Relaxed structures from a DFT study of S at the asymmetric 70° grain boundary (10 -6 -4 1)/(8 -6 -2 -9) in hcp Ru

They can include metastable forms and reference structures, such as a clean host or a free molecule. Learned potentials proposed many of the starting structures, and made any amorphous part.

A form of the boundary (Ru236S4), relaxed in r2SCAN:
240
Lattice="9.7382 0 -0.0036 4.1066 10.3436 -0.0076 2.1648 -4.524 32.6379" pbc="T T T"
Ru 10.282 10.179 0.017
Ru 3.915 8.478 0.246
Ru 6.541 8.137 0.289
Ru 9.912 6.445 0.518
Ru 2.8 6.111 0.555
Ru 8.794 4.076 0.819
Ru 6.175 4.413 0.784
Ru 2.442 2.379 1.042
Ru 5.058 2.039 1.087
Ru 8.42 0.343 1.299
Ru 1.317 0 1.358
Ru 11.405 8.313 1.639
Ru 8.783 8.662 1.584
Ru 7.671 6.284 1.914
Ru 5.041 6.628 1.878
Ru 11.053 4.594 2.109
Ru 3.934 4.254 2.154
Ru 9.933 2.212 2.406
Ru 7.305 2.554 2.395
Ru 6.174 0.186 2.725
Ru 3.555 0.526 2.682
Ru 3.919 8.824 2.921
Ru 6.536 8.495 2.979
Ru 9.914 6.804 3.226
Ru 12.518 6.471 3.256
Ru 8.813 4.407 3.472
Ru 6.194 4.761 3.489
Ru 2.442 2.731 3.733
Ru 5.061 2.397 3.787
Ru 1.325 0.344 4.035
Ru 8.431 0.686 3.965
Ru 11.364 8.691 4.309
Ru 8.776 9.008 4.268
Ru 5.058 6.95 4.508
Ru 7.653 6.658 4.594
Ru 3.952 4.607 4.81
Ru 11.062 4.921 4.801
Ru 9.955 2.552 5.038
Ru 7.332 2.892 5.097
Ru 6.164 0.555 5.397
Ru 3.551 0.868 5.369
Ru 13.624 9.103 5.533
Ru 6.608 8.813 5.707
Ru 12.416 6.819 5.935
Ru 9.912 7.201 5.917
Ru 8.814 4.852 6.036
Ru 6.2 5.26 6.237
Ru 5.065 2.879 6.352
Ru 8.47 0.893 6.531
Ru 2.402 3.045 6.475
Ru 1.318 0.613 6.721
Ru 4.69 -0.939 6.93
Ru 3.774 5.123 7.268
Ru 11.501 8.886 7.252
Ru 10.87 5.177 7.526
S 4.7 8.64 7.521
Ru 9.777 2.751 7.561
Ru 7.819 6.991 7.583
Ru 7.021 2.226 7.951
Ru 8.108 4.571 8.321
Ru 4.38 1.793 8.425
Ru 2.479 -1.13 8.536
Ru 5.305 6.766 8.633
Ru 5.584 4.182 8.744
Ru 1.804 1.538 8.998
S 4.996 -0.727 9.063
Ru 2.895 3.835 9.23
Ru 12.3 6.497 9.155
Ru 8.924 1.156 9.389
Ru 13.396 8.865 9.485
Ru 9.679 6.109 9.69
Ru 10.082 3.519 9.893
Ru 6.358 0.818 10.034
Ru 10.883 8.507 9.978
Ru 7.025 5.746 10.298
Ru 7.45 3.118 10.37
Ru 8.15 8.084 10.524
Ru 3.644 0.393 10.597
Ru 4.427 5.413 10.756
Ru 4.795 2.769 10.86
Ru 10.829 0.058 11.024
Ru 5.57 7.773 11.091
Ru 11.576 5.052 11.323
Ru 11.93 2.418 11.446
Ru 8.18 -0.334 11.609
Ru 12.68 7.419 11.633
Ru 9.317 2.033 11.929
Ru 8.943 4.685 11.889
Ru 5.567 -0.709 12.146
Ru 10.064 7.041 12.161
Ru 6.313 4.301 12.421
Ru 6.68 1.672 12.478
Ru 2.945 -1.077 12.669
Ru 7.436 6.671 12.72
Ru 4.075 1.302 13.024
Ru 3.695 3.926 12.955
Ru 10.066 -1.428 13.216
Ru 4.812 6.314 13.231
Ru 11.186 0.929 13.526
Ru 10.8 3.564 13.497
Ru 7.446 -1.798 13.74
Ru 11.928 5.935 13.788
Ru 8.186 3.183 14.016
Ru 8.568 0.561 14.07
Ru 9.312 5.573 14.333
Ru 8.93 8.172 14.285
Ru 5.943 0.199 14.6
Ru 5.563 2.822 14.572
Ru 6.302 7.811 14.821
Ru 6.684 5.196 14.863
Ru 3.318 -0.178 15.135
Ru 2.942 2.452 15.093
Ru 13.429 7.438 15.35
Ru 4.067 4.829 15.403
Ru 10.062 2.08 15.624
Ru 10.438 -0.532 15.672
Ru 11.18 4.466 15.938
Ru 10.803 7.077 15.894
Ru 7.815 -0.904 16.208
Ru 7.439 1.712 16.169
Ru 8.183 6.705 16.428
Ru 8.558 4.088 16.467
Ru 5.194 -1.276 16.742
Ru 4.817 1.335 16.698
Ru 5.936 3.72 17.012
Ru 5.56 6.333 16.964
Ru 11.931 0.972 17.233
Ru 2.569 -1.638 17.286
Ru 13.055 3.348 17.543
Ru 12.68 5.978 17.501
Ru 9.695 -2.011 17.815
Ru 9.313 0.604 17.773
Ru 10.055 5.601 18.036
Ru 10.435 2.979 18.064
Ru 6.686 0.227 18.303
Ru 7.067 -2.371 18.351
Ru 7.812 2.617 18.62
Ru 7.43 5.239 18.566
Ru 4.069 -0.135 18.848
Ru 8.552 7.598 18.896
Ru 5.198 2.236 19.139
Ru 4.811 4.872 19.11
Ru 11.186 -0.514 19.405
Ru 5.932 7.229 19.42
Ru 11.923 4.498 19.612
Ru 12.302 1.874 19.681
Ru 8.562 -0.87 19.916
Ru 13.053 6.877 19.967
Ru 9.685 1.5 20.215
Ru 9.318 4.128 20.158
Ru 5.934 -1.241 20.475
Ru 10.431 6.509 20.49
Ru 7.055 1.115 20.747
Ru 6.681 3.767 20.707
Ru 3.318 -1.618 21.003
Ru 7.817 6.135 21.027
Ru 4.068 3.382 21.19
Ru 4.422 0.748 21.313
Ru 10.427 -1.973 21.545
Ru 5.169 5.743 21.612
Ru 11.202 3.031 21.776
Ru 11.571 0.387 21.88
Ru 12.353 5.407 22.039
Ru 7.847 -2.284 22.112
Ru 8.973 0.055 22.338
Ru 8.548 2.682 22.266
Ru 9.64 4.982 22.602
Ru 5.115 -2.706 22.658
Ru 5.916 2.282 22.743
Ru 6.319 -0.309 22.946
Ru 2.601 -3.065 23.151
Ru 7.073 4.644 23.247
Ru 13.102 1.966 23.406
Ru 3.697 -0.697 23.481
Ru 14.194 4.262 23.638
S 11.001 6.528 23.573
Ru 10.413 1.619 23.892
Ru 10.693 -0.966 24.003
Ru 13.518 6.931 24.1
Ru 11.617 4.007 24.211
Ru 7.889 1.229 24.315
Ru 8.976 3.575 24.685
S 11.298 -2.84 25.115
Ru 8.179 -1.191 25.053
Ru 5.128 0.623 25.11
Ru 6.22 3.049 25.075
Ru 4.497 -3.086 25.384
Ru 12.223 0.678 25.368
Ru 11.307 6.74 25.706
Ru 14.679 5.187 25.915
Ru 7.528 4.908 26.105
Ru 13.595 2.755 26.161
Ru 10.933 2.921 26.284
Ru 9.798 0.541 26.399
Ru 7.183 0.948 26.6
Ru 6.086 -1.401 26.719
Ru 3.582 -1.019 26.7
Ru 9.39 -3.012 26.929
Ru 2.373 -3.303 27.103
Ru 9.833 5.245 27.239
Ru 12.447 4.932 27.267
Ru 8.666 2.908 27.539
Ru 6.043 3.248 27.598
Ru 4.935 0.88 27.835
Ru 12.045 1.193 27.826
Ru 8.344 -0.857 28.042
Ru 10.939 -1.15 28.128
Ru 4.634 -2.89 28.327
Ru 7.222 -3.207 28.368
Ru 14.673 5.457 28.601
Ru 7.567 5.114 28.671
Ru 10.936 3.403 28.849
Ru 13.555 3.07 28.903
Ru 9.803 1.039 29.147
Ru 7.184 1.393 29.164
Ru 6.084 -1.004 29.41
Ru 3.479 -0.671 29.38
Ru 12.078 -3.024 29.715
Ru 9.462 -2.695 29.657
Ru 9.823 5.614 29.911
Ru 12.442 5.275 29.954
Ru 8.692 3.246 30.241
Ru 6.064 3.588 30.23
Ru 4.944 1.206 30.527
Ru 12.064 1.546 30.482
Ru 8.326 -0.484 30.722
Ru 10.957 -0.828 30.758
Ru 4.593 -2.513 30.997
Ru 7.215 -2.862 31.052
Ru 7.578 5.457 31.337
Ru 14.681 5.8 31.278
Ru 10.939 3.761 31.549
Ru 13.556 3.422 31.594
Ru 7.203 1.724 31.817
Ru 9.823 1.387 31.852
Ru 6.085 -0.645 32.118
Ru 13.198 -0.311 32.081
Ru 9.457 -2.337 32.347
Ru 12.083 -2.678 32.39
Ru 5.716 -4.379 32.619

A form of the boundary (Ru236S4), relaxed in r2SCAN:
240
Lattice="9.7382 0 -0.0077 4.1066 10.3436 -0.0105 2.1447 -4.434 32.6273" pbc="T T T"
Ru 10.283 10.177 0.014
Ru 3.914 8.478 0.246
Ru 6.54 8.136 0.288
Ru 9.913 6.445 0.517
Ru 2.801 6.109 0.555
Ru 8.795 4.075 0.82
Ru 6.175 4.413 0.784
Ru 2.442 2.378 1.046
Ru 5.059 2.04 1.09
Ru 8.42 0.344 1.301
Ru 1.314 0.002 1.359
Ru 11.405 8.313 1.64
Ru 8.784 8.66 1.583
Ru 7.67 6.284 1.912
Ru 5.041 6.628 1.879
Ru 11.053 4.59 2.111
Ru 3.933 4.253 2.155
Ru 9.931 2.21 2.409
Ru 7.304 2.554 2.398
Ru 6.174 0.186 2.722
Ru 3.555 0.523 2.671
Ru 3.92 8.826 2.922
Ru 6.536 8.496 2.976
Ru 9.912 6.803 3.222
Ru 12.519 6.469 3.255
Ru 8.811 4.407 3.472
Ru 6.191 4.76 3.489
Ru 2.441 2.731 3.732
Ru 5.058 2.393 3.795
Ru 1.333 0.347 4.043
Ru 8.432 0.686 3.967
Ru 11.367 8.689 4.306
Ru 8.775 9.007 4.259
Ru 5.057 6.952 4.511
Ru 7.651 6.658 4.595
Ru 3.948 4.609 4.808
Ru 11.061 4.917 4.799
Ru 9.955 2.554 5.045
Ru 7.323 2.89 5.099
Ru 6.166 0.554 5.389
Ru 3.563 0.868 5.41
Ru 13.621 9.107 5.537
Ru 6.598 8.812 5.701
Ru 12.43 6.818 5.928
Ru 9.926 7.182 5.905
Ru 8.809 4.851 6.034
Ru 6.191 5.253 6.237
Ru 5.056 2.879 6.368
Ru 8.441 0.89 6.541
Ru 2.403 3.05 6.484
Ru 1.296 0.624 6.712
Ru 8.819 9.361 6.891
Ru 3.774 5.123 7.27
Ru 11.507 8.867 7.25
Ru 10.862 5.182 7.526
S 4.74 8.735 7.54
Ru 9.735 2.762 7.56
Ru 7.8 6.989 7.563
Ru 6.993 2.252 7.953
Ru 4.159 1.447 8.154
Ru 8.097 4.595 8.323
Ru 2.564 -1.029 8.503
Ru 5.302 6.823 8.625
Ru 5.56 4.241 8.767
S 5.009 -0.714 9.037
Ru 1.762 1.602 9.034
Ru 12.289 6.538 9.137
Ru 2.899 3.875 9.241
Ru 8.913 1.188 9.4
Ru 13.371 8.893 9.472
Ru 9.658 6.153 9.681
Ru 10.058 3.567 9.885
Ru 6.335 0.851 10.03
Ru 10.872 8.534 9.975
Ru 7.015 5.799 10.292
Ru 7.424 3.151 10.363
Ru 8.135 8.145 10.534
Ru 3.64 0.457 10.608
Ru 4.409 5.445 10.747
Ru 4.777 2.822 10.847
Ru 10.806 0.104 11.031
Ru 5.552 7.814 11.089
Ru 11.557 5.097 11.316
Ru 11.919 2.459 11.445
Ru 8.154 -0.29 11.592
Ru 12.663 7.459 11.632
Ru 9.295 2.078 11.931
Ru 8.924 4.725 11.881
Ru 5.547 -0.664 12.144
Ru 10.045 7.085 12.157
Ru 6.296 4.342 12.413
Ru 6.663 1.711 12.476
Ru 2.927 -1.028 12.663
Ru 7.418 6.71 12.71
Ru 3.682 3.97 12.949
Ru 4.059 1.347 13.022
Ru 10.049 -1.395 13.21
Ru 4.799 6.36 13.223
Ru 11.165 0.973 13.524
Ru 10.784 3.603 13.492
Ru 7.428 -1.755 13.736
Ru 11.913 5.969 13.777
Ru 8.166 3.229 14.012
Ru 8.549 0.606 14.064
Ru 9.294 5.614 14.328
Ru 8.913 8.213 14.281
Ru 5.926 0.241 14.598
Ru 5.546 2.864 14.564
Ru 6.285 7.857 14.819
Ru 6.669 5.24 14.858
Ru 3.302 -0.134 15.129
Ru 2.924 2.496 15.09
Ru 13.412 7.484 15.344
Ru 4.049 4.872 15.399
Ru 10.044 2.119 15.618
Ru 10.42 -0.488 15.669
Ru 11.163 4.509 15.932
Ru 10.787 7.119 15.885
Ru 7.798 -0.864 16.204
Ru 7.424 1.755 16.164
Ru 8.166 6.751 16.422
Ru 8.54 4.132 16.462
Ru 5.177 -1.232 16.741
Ru 4.8 1.378 16.694
Ru 5.92 3.768 17.007
Ru 5.544 6.375 16.957
Ru 11.914 1.015 17.227
Ru 2.552 -1.597 17.282
Ru 13.04 3.391 17.536
Ru 12.662 6.021 17.497
Ru 9.679 -1.971 17.807
Ru 9.295 0.647 17.768
Ru 10.038 5.646 18.028
Ru 10.417 3.023 18.062
Ru 7.051 -2.326 18.345
Ru 6.669 0.273 18.298
Ru 7.797 2.658 18.614
Ru 7.414 5.281 18.562
Ru 4.051 -0.082 18.849
Ru 8.535 7.641 18.89
Ru 5.18 2.284 19.134
Ru 4.799 4.914 19.102
Ru 11.165 -0.473 19.403
Ru 5.914 7.282 19.416
Ru 11.905 4.539 19.604
Ru 12.281 1.917 19.677
Ru 8.546 -0.823 19.916
Ru 13.036 6.915 19.963
Ru 9.668 1.545 20.213
Ru 9.301 4.176 20.15
Ru 5.918 -1.198 20.469
Ru 10.416 6.55 20.482
Ru 7.04 1.161 20.745
Ru 6.669 3.809 20.695
Ru 3.3 -1.572 20.994
Ru 7.81 6.177 21.034
Ru 4.045 3.428 21.181
Ru 4.407 0.79 21.31
Ru 10.411 -1.927 21.537
Ru 5.157 5.783 21.595
Ru 11.187 3.065 21.779
Ru 11.554 0.442 21.879
Ru 12.324 5.43 22.018
Ru 7.829 -2.258 22.092
Ru 8.948 0.087 22.334
Ru 8.539 2.736 22.263
Ru 9.629 5.036 22.596
Ru 5.091 -2.647 22.651
Ru 5.906 2.32 22.741
Ru 6.306 -0.266 22.945
Ru 2.593 -3.006 23.154
Ru 7.051 4.699 23.226
Ru 13.065 2.012 23.385
Ru 3.675 -0.651 23.489
Ru 14.201 4.284 23.592
S 10.954 6.601 23.589
Ru 10.404 1.646 23.859
Ru 10.662 -0.936 24.001
Ru 13.399 6.916 24.123
Ru 7.867 1.292 24.303
Ru 11.805 4.439 24.472
Ru 8.971 3.635 24.673
S 11.223 -2.849 25.086
Ru 8.164 -1.102 25.063
Ru 5.101 0.705 25.1
Ru 6.229 3.125 25.066
Ru 4.457 -2.98 25.375
Ru 12.19 0.763 25.356
Ru 7.144 -3.474 25.735
Ru 14.668 5.263 25.914
Ru 13.56 2.837 26.142
Ru 7.522 4.997 26.085
Ru 10.908 3.007 26.258
Ru 9.772 0.633 26.389
Ru 7.155 1.035 26.592
Ru 6.038 -1.296 26.721
Ru 3.534 -0.931 26.698
Ru 9.366 -2.925 26.925
Ru 2.343 -3.221 27.089
Ru 12.401 5.018 27.216
Ru 9.798 5.333 27.237
Ru 8.641 2.996 27.527
Ru 6.009 3.332 27.581
Ru 4.903 0.97 27.827
Ru 12.016 1.278 27.818
Ru 8.312 -0.771 28.031
Ru 10.907 -1.066 28.115
Ru 4.597 -2.802 28.32
Ru 7.188 -3.12 28.367
Ru 14.63 5.54 28.583
Ru 7.532 5.201 28.659
Ru 10.905 3.493 28.831
Ru 13.523 3.156 28.894
Ru 9.773 1.127 29.137
Ru 7.153 1.48 29.154
Ru 6.051 -0.917 29.404
Ru 3.444 -0.582 29.371
Ru 12.043 -2.939 29.704
Ru 9.427 -2.609 29.65
Ru 9.789 5.701 29.904
Ru 12.408 5.364 29.955
Ru 8.66 3.333 30.228
Ru 6.032 3.677 30.217
Ru 4.91 1.297 30.515
Ru 12.031 1.634 30.471
Ru 10.923 -0.741 30.747
Ru 8.294 -0.397 30.714
Ru 7.18 -2.773 31.043
Ru 4.558 -2.426 30.986
Ru 7.544 5.543 31.325
Ru 14.65 5.885 31.267
Ru 10.904 3.847 31.536
Ru 13.522 3.508 31.58
Ru 9.789 1.473 31.842
Ru 7.169 1.811 31.806
Ru 6.051 -0.558 32.109
Ru 13.163 -0.223 32.071
Ru 9.423 -2.25 32.338
Ru 12.049 -2.591 32.38
Ru 5.681 -4.29 32.612

A form of the boundary (Ru236S4), relaxed in r2SCAN:
240
Lattice="9.7382 0 0.0064 4.1066 10.3436 0.0024 2.0382 -4.6272 32.6248" pbc="T T T"
Ru 10.281 10.176 0.019
Ru 6.545 8.139 0.292
Ru 3.918 8.48 0.251
Ru 9.912 6.447 0.521
Ru 2.802 6.112 0.557
Ru 8.792 4.072 0.819
Ru 6.174 4.412 0.781
Ru 2.441 2.378 1.041
Ru 5.059 2.038 1.093
Ru 8.419 0.344 1.302
Ru 1.318 0.001 1.358
Ru 11.406 8.317 1.64
Ru 8.784 8.66 1.594
Ru 7.668 6.286 1.905
Ru 5.044 6.631 1.88
Ru 11.052 4.592 2.107
Ru 3.931 4.252 2.152
Ru 9.93 2.212 2.404
Ru 7.3 2.55 2.402
Ru 6.171 0.182 2.733
Ru 3.56 0.525 2.674
Ru 3.922 8.83 2.921
Ru 6.547 8.495 2.996
Ru 9.911 6.805 3.193
Ru 12.521 6.476 3.253
Ru 8.807 4.416 3.469
Ru 6.186 4.764 3.479
Ru 2.442 2.727 3.726
Ru 5.055 2.394 3.785
Ru 1.32 0.349 4.021
Ru 8.428 0.682 3.97
Ru 11.384 8.685 4.313
Ru 8.788 9.019 4.312
Ru 5.065 6.943 4.517
Ru 7.661 6.641 4.61
Ru 3.938 4.609 4.806
Ru 11.06 4.93 4.799
Ru 9.942 2.563 5.021
Ru 7.294 2.896 5.095
Ru 6.164 0.565 5.435
Ru 3.54 0.868 5.366
Ru 13.645 9.126 5.545
Ru 6.597 8.816 5.701
Ru 12.502 6.812 5.927
Ru 9.973 7.159 5.886
Ru 8.812 4.816 6.045
Ru 6.171 5.17 6.192
Ru 4.982 2.843 6.386
Ru 8.475 0.972 6.527
Ru 2.372 3.068 6.459
Ru 1.316 0.628 6.702
Ru 4.688 -0.938 6.971
Ru 11.547 8.985 7.213
Ru 3.791 5.078 7.287
Ru 7.645 7.001 7.432
Ru 10.92 5.161 7.494
Ru 9.806 2.761 7.568
S 4.783 8.809 7.591
Ru 6.834 2.045 7.965
S 9.778 7.679 8.131
Ru 4.322 1.212 8.226
Ru 8.056 4.492 8.296
Ru 2.65 -1.055 8.605
Ru 5.292 6.825 8.65
Ru 5.576 4.196 8.757
Ru 1.799 1.518 9.016
Ru 12.315 6.458 9.172
Ru 2.872 3.814 9.251
Ru 8.9 1.131 9.37
Ru 13.297 8.836 9.469
Ru 9.631 6.046 9.729
Ru 10.025 3.484 9.9
Ru 6.246 0.716 9.979
Ru 10.782 8.472 10.047
Ru 7.384 3.025 10.338
Ru 6.995 5.707 10.302
Ru 3.638 0.377 10.568
Ru 8.098 8.128 10.585
Ru 4.387 5.36 10.749
Ru 4.76 2.712 10.812
Ru 10.784 0.015 11.006
Ru 5.518 7.734 11.1
Ru 11.529 5.007 11.305
Ru 11.906 2.372 11.45
Ru 8.142 -0.361 11.597
Ru 12.629 7.39 11.631
Ru 9.272 1.988 11.92
Ru 8.878 4.625 11.91
Ru 5.504 -0.762 12.143
Ru 10.008 6.998 12.174
Ru 6.63 1.602 12.441
Ru 6.269 4.255 12.402
Ru 2.889 -1.112 12.667
Ru 7.391 6.632 12.697
Ru 3.665 3.882 12.944
Ru 4.031 1.263 13.018
Ru 10.01 -1.477 13.21
Ru 4.768 6.267 13.222
Ru 11.134 0.883 13.513
Ru 10.755 3.518 13.495
Ru 7.397 -1.835 13.741
Ru 11.886 5.879 13.775
Ru 8.139 3.141 14.011
Ru 8.515 0.526 14.065
Ru 9.264 5.521 14.336
Ru 8.881 8.131 14.283
Ru 5.898 0.158 14.6
Ru 5.519 2.775 14.556
Ru 6.26 7.772 14.812
Ru 6.637 5.153 14.856
Ru 3.271 -0.214 15.13
Ru 2.893 2.411 15.087
Ru 13.382 7.399 15.342
Ru 4.018 4.788 15.392
Ru 10.013 2.033 15.617
Ru 10.394 -0.574 15.669
Ru 11.135 4.414 15.928
Ru 10.759 7.031 15.885
Ru 7.771 -0.947 16.204
Ru 7.395 1.667 16.16
Ru 8.134 6.662 16.419
Ru 8.509 4.048 16.463
Ru 5.145 -1.315 16.739
Ru 4.77 1.301 16.695
Ru 5.891 3.683 17.007
Ru 5.511 6.29 16.955
Ru 11.886 0.927 17.232
Ru 2.522 -1.684 17.281
Ru 13.011 3.305 17.536
Ru 12.634 5.93 17.493
Ru 9.645 -2.056 17.811
Ru 9.267 0.562 17.767
Ru 10.007 5.557 18.023
Ru 10.386 2.941 18.068
Ru 7.023 -2.416 18.34
Ru 6.641 0.194 18.287
Ru 7.765 2.575 18.612
Ru 7.389 5.189 18.558
Ru 4.018 -0.163 18.848
Ru 8.507 7.55 18.882
Ru 5.149 2.197 19.128
Ru 4.77 4.832 19.111
Ru 11.137 -0.551 19.401
Ru 5.894 7.193 19.414
Ru 11.873 4.453 19.605
Ru 12.239 1.833 19.679
Ru 8.514 -0.916 19.927
Ru 13.015 6.827 19.956
Ru 9.635 1.461 20.221
Ru 9.274 4.113 20.182
Ru 5.896 -1.283 20.45
Ru 10.401 6.478 20.48
Ru 7.026 1.091 20.713
Ru 6.632 3.727 20.704
Ru 3.275 -1.675 20.992
Ru 7.762 6.077 21.026
Ru 3.998 3.344 21.173
Ru 4.376 0.708 21.318
Ru 10.387 -2.018 21.523
Ru 5.12 5.701 21.618
Ru 11.144 3.003 21.811
Ru 11.518 0.356 21.874
Ru 7.806 -2.412 22.038
Ru 12.266 5.339 22.055
Ru 8.909 0.009 22.321
Ru 8.521 2.69 22.286
Ru 5.122 -2.757 22.576
Ru 9.658 5 22.644
Ru 5.879 2.232 22.723
Ru 6.273 -0.331 22.895
Ru 2.608 -3.12 23.155
Ru 7.004 4.585 23.253
Ru 13.033 1.902 23.373
Ru 3.589 -0.743 23.451
Ru 14.105 4.198 23.607
Ru 10.329 1.52 23.866
Ru 10.612 -1.109 23.974
Ru 13.254 6.77 24.018
Ru 7.848 1.223 24.328
Ru 11.583 4.503 24.397
S 6.126 -1.963 24.492
Ru 9.071 3.671 24.659
S 11.122 -3.094 25.032
Ru 4.984 0.555 25.129
Ru 6.098 2.955 25.055
Ru 8.26 -1.285 25.191
Ru 12.113 0.637 25.336
Ru 4.357 -3.269 25.41
Ru 11.217 6.654 25.653
Ru 14.588 5.087 25.921
Ru 7.429 4.744 26.096
Ru 13.533 2.647 26.164
Ru 10.923 2.873 26.237
Ru 9.734 0.545 26.432
Ru 7.093 0.899 26.578
Ru 5.931 -1.443 26.737
Ru 3.403 -1.097 26.696
Ru 9.307 -3.101 26.922
Ru 2.26 -3.411 27.078
Ru 9.74 5.151 27.188
Ru 12.364 4.848 27.257
Ru 8.61 2.819 27.528
Ru 5.963 3.152 27.603
Ru 4.845 0.786 27.825
Ru 11.966 1.107 27.817
Ru 8.243 -0.926 28.013
Ru 10.839 -1.228 28.107
Ru 7.116 -3.303 28.312
Ru 4.52 -2.97 28.311
Ru 14.584 5.367 28.603
Ru 7.477 5.033 28.653
Ru 10.85 3.322 28.838
Ru 13.462 2.989 28.897
Ru 9.718 0.952 29.145
Ru 7.097 1.299 29.154
Ru 5.993 -1.089 29.43
Ru 3.383 -0.761 29.37
Ru 9.357 -2.78 29.627
Ru 11.982 -3.115 29.703
Ru 12.344 5.19 29.949
Ru 9.734 5.533 29.89
Ru 8.604 3.166 30.221
Ru 5.974 3.504 30.219
Ru 4.852 1.124 30.516
Ru 11.973 1.463 30.471
Ru 10.86 -0.916 30.743
Ru 8.237 -0.571 30.719
Ru 7.12 -2.945 31.029
Ru 4.498 -2.601 30.984
Ru 7.486 5.372 31.321
Ru 14.587 5.714 31.265
Ru 10.845 3.678 31.53
Ru 13.463 3.337 31.582
Ru 9.73 1.304 31.842
Ru 7.112 1.643 31.805
Ru 5.992 -0.731 32.102
Ru 13.102 -0.396 32.066
Ru 9.36 -2.424 32.331
Ru 11.987 -2.764 32.373
Ru 5.623 -4.46 32.604
